Relaxed structures: amorphous Si44Al36Y20 oxynitride with 20% N

A learned potential made each cell by melting and quenching, and DFT then relaxed it at 0 K.

A cell of the glass, with its volume free (Al14N12O49Si17Y8), relaxed in r2SCAN+rVV10:
100
Lattice="10.7009 0 0 0 10.7009 0 0 0 10.7009" pbc="T T T"
O 10.316 6.229 0.086
Al 6.317 7.223 0.088
N 8.086 7.768 0.227
O 0.543 3.939 0.266
O 3.13 2.958 0.4
Y 10.236 1.983 0.947
Y 2.799 10.502 0.92
O 5.428 2.443 1.224
Si 0.321 5.294 1.214
O 5.079 9.87 1.222
O 5.649 6.735 1.544
O 8.149 1.854 1.552
O 1.783 5.786 1.629
N 10.19 8.9 1.602
O 1.036 0.672 1.694
Si 8.607 8.438 1.713
Si 3.885 2.883 1.797
O 7.524 9.631 2
Si 6.747 2.081 2.236
O 2.188 8.946 2.457
O 3.916 4.236 2.611
Si 6.038 9.837 2.59
N 3.353 1.514 2.697
N 10.101 5.021 2.703
O 8.298 7.208 2.808
Si 0.579 8.718 2.811
O 0.515 2.738 2.964
O 6.757 3.509 3.021
Al 2.748 5.454 3.05
N 6.045 0.789 3.239
Al 5.415 6.859 3.24
Al 1.546 1.322 3.278
Si 9.463 6.405 3.58
O 3.682 6.798 3.568
N 5.577 8.7 3.778
Si 0.29 4.05 3.908
N 0.134 7.431 3.932
Si 4.534 1.34 3.958
O 0.596 9.994 4.029
Si 6.039 3.812 4.426
N 1.666 4.884 4.524
Y 3.291 8.714 4.501
O 8.659 9.251 4.623
N 5.841 5.507 4.656
O 3.816 0.205 4.871
N 4.779 2.745 4.885
O 1.485 1.615 5.049
O 8.874 5.768 4.973
Si 10.086 9.716 5.104
Al 1.052 6.508 5.242
O 7.266 3.125 5.447
N 10.248 3.475 5.458
Y 6.805 9.374 5.566
O 9.772 0.575 5.671
Si 0.087 1.868 5.801
Al 8.515 4.317 5.934
O 2.324 7.415 5.912
Si 5.868 5.946 6.277
O 5.83 0.406 6.54
Y 3.386 3.614 6.545
O 10.555 8.931 6.491
Al 4.077 0.243 6.639
Al 6.481 2.037 6.668
O 6.175 7.492 6.713
O 0.105 6.266 6.82
O 3.631 9.338 6.908
O 7.035 5.052 6.975
O 4.481 5.579 7.143
Al 0.106 4.497 7.175
O 3.01 1.464 7.423
O 0.351 1.686 7.417
Al 9.627 7.571 7.407
O 8.171 8.94 7.479
O 5.267 2.873 7.605
O 7.913 1.548 7.667
O 9.182 4.15 7.661
Y 2.058 8.274 7.854
O 1.545 4.07 8.018
Y 9.697 10.492 8.116
Si 1.658 1.145 8.295
Al 7.017 7.825 8.291
O 1.279 10.306 8.55
Al 7.808 4.852 8.566
N 8.449 6.593 8.62
Si 4.291 5.835 8.823
O 10.324 8.225 9.002
O 3.308 7.043 9.098
Si 7.844 1.832 9.278
O 3.662 4.396 9.261
O 5.855 6.062 9.381
O 7.375 3.391 9.548
O 6.004 8.63 9.544
O 1.545 1.921 9.671
Y 4.883 2.446 9.687
O 4.072 0.323 9.825
O 9.277 1.248 9.766
Al 1.968 3.665 9.841
O 6.629 0.885 9.852
Si 9.351 7.244 9.981
Al 5.574 10.2 10.219

A cell of the glass, with its volume free (Al14N12O49Si17Y8), relaxed in r2SCAN+rVV10:
100
Lattice="10.6457 0 0 0 10.6457 0 0 0 10.6457" pbc="T T T"
N 9.773 1.901 0.168
Y 4.343 8.618 0.178
O 1.375 6.233 0.299
Si 8.205 1.431 0.565
O 3.353 3.732 0.674
O 2.244 8.664 0.82
Si 8.643 9.225 0.823
O 1.228 0.356 0.938
Y 5.381 2.402 0.872
O 8.61 6.073 0.85
Si 7.247 6.845 1.239
O 10.116 8.734 1.2
O 8.171 0.032 1.394
Si 0.305 1.622 1.394
O 7.645 2.601 1.601
Al 2.151 6.694 1.825
O 7.601 8.36 1.82
O 0.922 2.976 1.942
O 3.931 7.097 1.926
O 3.434 1.769 2.261
Al 2.538 3.431 2.328
O 6.34 6.239 2.437
O 5.495 0.213 2.642
O 2.167 5.129 2.717
Y 0.947 9.482 2.703
O 10.383 0.925 2.792
O 5.653 3.281 3.111
Si 4.981 6.824 3.121
O 1.17 7.383 3.142
Si 4.112 0.709 3.26
Al 7.405 2.844 3.347
Y 7.129 9.856 3.72
O 3.177 10.049 3.727
O 8.306 4.277 3.791
O 5.264 8.214 3.915
N 7.884 1.265 4.085
Si 9.467 0.8 4.192
Y 0.575 5.597 4.229
O 3.004 3.323 4.255
Al 4.741 4.103 4.34
O 4.518 5.828 4.299
N 9.576 9.734 4.333
O 4.385 1.281 4.821
Al 4.21 9.243 4.97
Al 7.786 4.991 5.248
O 9.922 7.138 5.198
O 10.321 1.6 5.316
Si 3.283 2.243 5.514
Si 10.17 8.725 5.513
O 6.099 4.285 5.63
O 7.345 6.718 5.599
O 5.822 9.743 5.73
O 1.095 8.839 5.866
O 2.096 1.342 6.133
O 1.912 5.778 6.067
O 3.569 8.13 6.163
N 9.121 5.03 6.463
Y 5.432 7.001 6.461
Si 0.564 1.706 6.632
N 3.825 3.438 6.608
Al 8.785 6.858 6.699
Al 1.965 7.529 6.662
O 9.341 8.676 6.978
Si 5.413 3.829 7.089
Al 2.197 4.351 7.103
N 0.646 3.311 7.207
Si 6.265 10.045 7.331
N 7.749 0.223 7.649
O 6.37 2.693 7.615
Si 9.812 4.188 7.675
O 4.989 0.333 7.834
O 10.597 0.87 7.92
O 5.416 5.239 7.953
N 6.134 8.497 8.039
O 8.882 2.754 8.197
Si 7.504 1.757 8.321
O 1.486 7.063 8.298
Al 9.425 9.937 8.335
O 8.24 6.802 8.449
O 2.674 4.489 8.864
Si 4.223 0.517 9.244
Al 10.558 2.402 9.18
N 10.113 4.691 9.246
Si 7.247 7.939 9.165
O 0.207 9.299 9.263
O 2.934 10.181 9.296
O 4.032 2.163 9.425
Al 2.315 6.138 9.505
Al 5.383 5.72 9.735
O 3.925 6.701 9.706
O 1.516 2.319 9.816
N 8.372 9.024 9.822
Si 2.822 3.18 9.898
Y 10.21 7.084 9.918
N 7.18 1.804 9.967
Al 1.503 9.823 10.282
N 6.366 7.159 10.445
Y 8.314 4.123 10.478
O 6.063 4.355 10.533
O 5.03 0.087 10.578

A cell of the glass, with its volume free (Al14N12O49Si17Y8), relaxed in r2SCAN+rVV10:
100
Lattice="10.6834 0 0 0 10.6834 0 0 0 10.6834" pbc="T T T"
O 5.232 0.447 0.139
O 2.005 7.289 0.241
Y 0.599 1.005 0.329
O 2.166 3.278 0.396
Si 3.393 8.095 0.368
O 8.869 5.197 0.867
O 2.653 0.64 1.245
Si 10.063 8.418 1.362
O 0.35 9.686 1.402
O 7.565 2.738 1.516
O 3.552 5.294 1.45
O 6.666 7.395 1.496
O 9.745 1.204 1.798
Si 2.545 4.016 1.821
O 3.761 8.518 1.903
O 8.653 9.079 1.962
O 10.436 7.298 2.445
Si 8.669 2.14 2.534
Si 7.278 8.469 2.628
N 1.202 4.487 2.665
O 3.527 3.122 2.776
Y 7.914 5.241 2.769
Y 3.805 10.593 2.892
O 5.764 4.587 2.959
O 6.288 9.729 2.982
O 5.527 1.668 3.094
Y 4.502 6.608 3.113
Al 0.726 6.116 3.24
O 9.278 3.431 3.316
Si 5.015 3.204 3.46
Y 10.194 10.403 3.452
O 8.207 1.116 3.703
Al 0.315 3.406 3.834
O 2.161 7.023 3.83
O 1.756 9.818 3.801
Al 6.614 0.532 3.94
O 0.564 1.576 3.89
N 7.477 7.364 3.882
O 10.211 5.508 4.465
Si 2.277 8.496 4.54
O 3.92 8.74 4.676
O 3.414 1.185 4.792
O 8.864 9.455 4.936
Al 1.743 1.547 5.164
N 5.052 3.279 5.194
O 7.668 5.03 5.183
O 4.793 6.306 5.294
Si 8.113 8.088 5.292
O 1.326 3.297 5.361
N 5.886 0.494 5.604
Si 9.142 5.463 5.728
Si 4.689 1.68 5.763
Al 4.953 7.94 5.928
O 1.426 8.453 5.946
Al 6.415 4.144 6.083
O 6.675 8.496 6.236
N 9.194 7.115 6.354
O 1.465 5.781 6.682
Al 0.432 7.199 6.697
O 1.73 0.742 6.777
O 7.343 2.879 6.849
Al 0.822 4.126 6.823
N 9.7 4.322 6.822
Al 6.647 10.237 6.912
Y 3.672 5.579 7.138
O 4.042 1.858 7.268
O 3.854 7.863 7.307
Si 8.677 3.259 7.634
O 5.957 5.029 7.607
O 8.296 10.138 7.631
Si 2.502 1.791 7.829
O 9.525 1.89 7.891
Y 2.338 9.361 7.93
N 1.773 3.24 8.067
O 0.587 7.869 8.35
O 5.664 10.321 8.349
Si 8.982 0.568 8.657
Y 8.797 8.188 8.691
Si 6.776 5.109 9.078
O 2.52 0.873 9.177
N 8.176 4.019 9.182
O 3.176 5.221 9.257
N 7.264 6.705 9.384
O 10.218 10.495 9.361
Al 1.782 4.187 9.603
N 7.69 0.995 9.701
N 0.273 5.222 9.666
Si 6.363 10.621 9.79
Al 0.668 6.945 9.919
O 3.171 9.352 10.018
O 5.769 4.55 10.229
O 6.965 9.117 10.231
Si 9.603 4.502 10.313
Al 3.551 0.332 10.496
Al 8.018 2.564 10.523
Al 4.32 5.46 10.538
N 4.724 7.233 10.462
Si 6.359 7.584 10.509
O 9.852 2.872 10.57
O 9.9 7.782 10.568

A cell of the glass, with its volume free (Al14N13O48Si18Y7), relaxed in r2SCAN+rVV10:
100
Lattice="10.7107 0 0 0 10.7107 0 0 0 10.7107" pbc="T T T"
Si 0.209 3.476 0.144
O 7.95 6.439 0.146
Si 3.345 10.054 0.091
N 6.629 4.003 0.183
O 8.121 1.609 0.283
O 10.338 6.902 0.374
O 3.483 3.97 0.509
Al 8.594 8.03 0.489
O 6.926 8.73 0.489
O 1.753 9.845 0.52
O 5.31 6.189 0.757
Si 3.445 2.272 0.973
Al 9.213 5.526 0.984
N 4.33 9.314 1.246
Y 1.581 7.792 1.29
Al 5.588 7.894 1.262
Al 5.347 4.346 1.387
Y 0.53 0.666 1.704
O 4.882 2.454 1.744
O 0.572 4.037 1.688
O 2.371 1.908 2.14
O 8.904 8 2.213
N 8.925 4.787 2.611
O 0.499 9.319 2.838
O 8.948 10.43 2.918
Si 10.243 3.831 2.986
O 1.077 6.699 3.039
Si 4.397 9.326 2.974
O 7.163 1.782 3.05
N 10.034 2.139 3.142
O 5.781 4.676 3.13
N 5.613 8.095 3.096
Si 9.656 8.966 3.209
Al 5.432 1.693 3.284
Si 8.629 1.242 3.447
O 2.881 8.851 3.381
O 5.071 10.7 3.642
Al 7.492 4.723 3.653
O 3.005 4.772 3.669
Si 1.708 5.685 4.123
Y 2.297 2.59 4.248
O 4.554 2.731 4.42
N 0.47 4.403 4.409
Al 1.378 8.411 4.38
Al 4.576 4.549 4.519
O 7.441 6.306 4.454
Si 6.241 7.425 4.466
O 2.721 0.648 4.728
O 10.014 8.284 4.654
O 8.454 0.994 5.088
O 7.725 3.718 5.072
O 4.977 6.518 5.151
N 2.143 6.841 5.28
O 6.993 8.41 5.556
O 4.152 8.871 5.615
Si 3.111 10.238 5.79
Si 8.289 2.446 5.86
Si 3.641 7.294 5.868
Y 8.913 7.01 5.999
N 1.631 9.458 6.022
Si 0.166 4.053 6.107
O 4.025 4.593 6.225
Y 6.329 10.34 6.239
O 9.763 2.87 6.402
O 1.63 3.464 6.516
O 7.002 1.855 6.73
O 4.243 0.23 6.807
O 10.36 5.407 6.866
O 9.888 9.37 7.252
Al 3.221 3.41 7.389
O 3.843 7.025 7.483
Si 0.816 9.457 7.475
Al 4.778 5.343 7.729
O 5.181 3.435 7.896
Si 6.38 2.444 8.148
O 7.44 9.757 8.095
O 2.873 1.906 8.202
O 8.867 7.327 8.209
O 1.227 8.059 8.316
Si 8.815 8.946 8.409
O 1.042 10.706 8.425
Al 4.052 0.551 8.59
O 3.312 4.715 8.639
O 6.124 5.981 8.552
O 5.763 1.082 8.83
O 7.759 2.928 8.784
Al 2.992 7.877 8.861
Y 0.05 6.243 9.005
N 3.724 9.521 9.224
Al 1.664 1.27 9.369
O 1.21 4.447 9.923
O 9.118 9.286 9.987
Si 2.74 5.048 10.118
Al 6.53 5.687 10.188
Y 7.096 10.635 10.24
N 2.581 6.695 10.253
Si 7.986 3.138 10.43
N 3.403 1.069 10.491
N 9.415 4.125 10.478
N 0.551 1.898 10.587

A cell of the glass, with its volume free (Al14N12O49Si17Y8), relaxed in r2SCAN+rVV10:
100
Lattice="10.7343 0 0 0 10.7343 0 0 0 10.7343" pbc="T T T"
O 9.409 10.094 0.13
O 5.611 6.05 0.331
O 3.148 2.899 0.483
Y 0.701 2.188 0.634
O 6.098 8.547 0.632
Al 4.605 1.875 0.653
N 8.062 4.657 0.702
Y 0.489 6.232 0.684
N 6.186 2.773 0.758
O 0.734 8.358 0.832
Si 2.933 4.434 1.069
Si 10.607 9.693 1.168
Al 5.06 9.959 1.194
O 0.993 0.139 1.334
Y 7.972 0.781 1.267
Al 6.035 4.551 1.304
O 1.338 4.283 1.537
O 3.843 8.811 1.771
O 4.119 0.761 1.979
N 9.417 6.624 2.016
N 4.209 4.848 2.133
O 9.751 1.901 2.168
Si 8.406 5.336 2.21
O 6.514 10.414 2.239
Y 5.068 7.108 2.431
O 6.846 5.529 2.72
N 9.884 9.358 2.716
Y 2.097 9.156 2.961
O 9.146 4.279 3.244
Si 9.976 7.633 3.205
O 7.502 2.245 3.319
Si 9.109 2.679 3.425
O 0.84 7.294 3.472
Si 3.837 1.07 3.583
O 3.21 2.586 3.635
Al 3.991 4.182 3.813
Al 6.459 10.354 4.007
O 2.708 0.1 4.139
O 5.718 8.803 4.106
O 3.366 7.722 4.273
N 5.323 1.024 4.404
Si 9.389 9.645 4.366
Si 6.344 2.314 4.536
O 5.657 3.798 4.466
N 9.196 7.971 4.702
O 5.456 6.494 4.797
O 2.864 4.844 4.896
N 8.117 10.662 4.869
N 9.673 2.391 5.007
O 0.018 10.285 5.023
Si 4.749 7.948 5.105
Y 1.643 2.891 5.261
O 0.375 4.647 5.336
Al 6.41 5.192 5.384
Y 1.595 6.459 5.463
O 8.167 5.353 5.634
Si 8.584 1.306 5.82
Al 9.522 4.15 5.787
O 7.238 2.279 5.899
Al 8.764 7.028 6.207
O 1.793 8.72 6.23
Si 0.686 9.88 6.439
O 3.194 2.757 6.634
N 4.672 8.578 6.655
O 1.4 0.59 6.875
O 5.793 4.879 6.932
O 10.196 6.421 7.034
O 7.485 7.919 7.11
O 9.047 1.057 7.388
O 9.838 3.648 7.517
O 10.333 9.386 7.513
Al 3.002 8.49 7.551
Si 6.045 8.504 7.635
O 2.707 6.8 7.848
Si 3.879 2.652 8.04
N 5.532 2.291 8.199
Si 5.944 3.98 8.219
Al 10.606 5.148 8.154
O 6.506 9.987 8.233
Si 1.885 0.526 8.459
Al 9.894 2.185 8.528
O 1.401 4.532 8.614
O 4.183 4.211 8.733
O 2.474 9.774 8.664
Y 8.747 9.888 8.753
O 3.019 1.588 8.92
Al 2.851 5.431 8.903
O 5.451 7.674 8.926
N 7.351 4.339 9.042
Al 6.041 0.769 9.063
O 0.536 1.157 9.19
O 9.858 5.653 9.684
O 7.618 1.117 9.788
O 7.761 7.065 9.906
Si 8.238 5.487 9.967
O 9.512 2.675 10.188
Si 6.198 7.349 10.319
Al 7.684 3.045 10.361
O 5.052 0.347 10.483
O 2.745 5.655 10.681

A cell of the glass, with its volume free (Al14N12O49Si17Y8), relaxed in r2SCAN+rVV10:
100
Lattice="10.7916 0 0 0 10.7916 0 0 0 10.7916" pbc="T T T"
Si 4.9 7.343 0.106
N 9.142 7.552 0.161
Si 8.75 1.132 0.299
Y 1.275 0.039 0.444
O 10.314 1.528 0.448
O 7.848 2.521 0.445
Y 7.481 9.181 0.422
Al 0.999 5.472 0.547
O 10.523 4.229 0.742
N 5.238 1.912 0.872
O 3.466 10.433 0.876
O 4.162 6.3 1.039
O 5.424 8.55 1.12
N 7.182 5.565 1.523
Si 6.807 1.79 1.607
N 7.874 0.39 1.727
Si 4.041 1.003 1.653
O 2.549 1.734 1.812
Y 5.204 4.398 1.81
O 1.068 6.411 2.03
Al 4.39 9.459 2.151
Y 8.932 3.983 2.264
O 2.977 4.263 2.278
O 0.99 9.539 2.283
Y 10.275 7.832 2.504
O 7.817 8.2 2.521
O 6.869 2.911 2.733
O 4.864 0.211 2.812
Si 7.641 6.582 2.76
Si 2.447 2.943 3.01
O 9.15 6.076 3.15
O 3.301 8.591 3.147
O 9.962 1.49 3.171
Y 2.847 6.268 3.34
Al 8.715 0.338 3.527
O 0.947 3.247 3.496
Si 1.891 9.302 3.647
O 4.874 5.458 3.705
O 9.241 9.521 4.031
O 3.462 2.378 4.091
O 6.887 6.833 4.237
Si 10.542 2.493 4.345
O 9.305 3.568 4.426
O 1.276 8.03 4.488
O 2.013 10.597 4.526
Al 7.829 8.538 4.565
O 7.816 1.208 4.912
Si 5.926 5.575 4.941
O 6.602 9.7 4.93
O 6.837 4.284 4.957
Al 7.933 3.076 5.485
N 2.583 5.979 5.587
Al 4.011 2.183 5.734
Si 6.682 0.285 5.764
N 0.088 1.862 5.802
Al 1.346 0.615 5.896
O 5.402 1.189 5.904
Si 1.523 7.193 6.024
O 10.738 6.743 6.064
O 8.265 7.834 6.193
O 4.038 3.735 6.419
N 5.281 6.074 6.397
O 2.766 1.324 6.705
Si 3.749 5.296 6.656
Si 9.45 6.99 6.954
N 8.216 2.936 7.251
O 8.818 5.569 7.339
O 0.584 10.583 7.257
O 7.386 10.752 7.257
O 4.97 8.946 7.358
Y 6.379 7.505 7.546
N 1.929 7.987 7.469
Y 9.831 1.474 7.731
Si 8.692 4.186 8.251
N 3.227 5.383 8.334
O 9.722 7.838 8.322
Al 1.329 9.455 8.275
Al 2.529 1.328 8.419
Si 6.967 0.303 8.815
Al 4.341 9.449 8.842
O 6.16 1.672 8.854
O 10.086 3.485 8.889
Al 2.377 6.9 8.872
O 2.826 10.417 8.942
O 3.592 2.557 9.1
O 1.113 1.645 9.397
Si 3.318 4.192 9.491
O 7.912 4.84 9.533
O 5.954 9.972 9.548
N 8.401 0.201 9.738
Si 10.428 7.733 9.827
O 3.833 7.944 9.764
Al 5.213 2.547 9.919
O 0.427 9.278 9.854
N 0.927 6.663 9.961
O 6.34 7.125 10.053
Al 0.309 3.063 10.272
O 4.782 4.226 10.297
O 1.955 4.115 10.426
Al 7.811 6.133 10.665
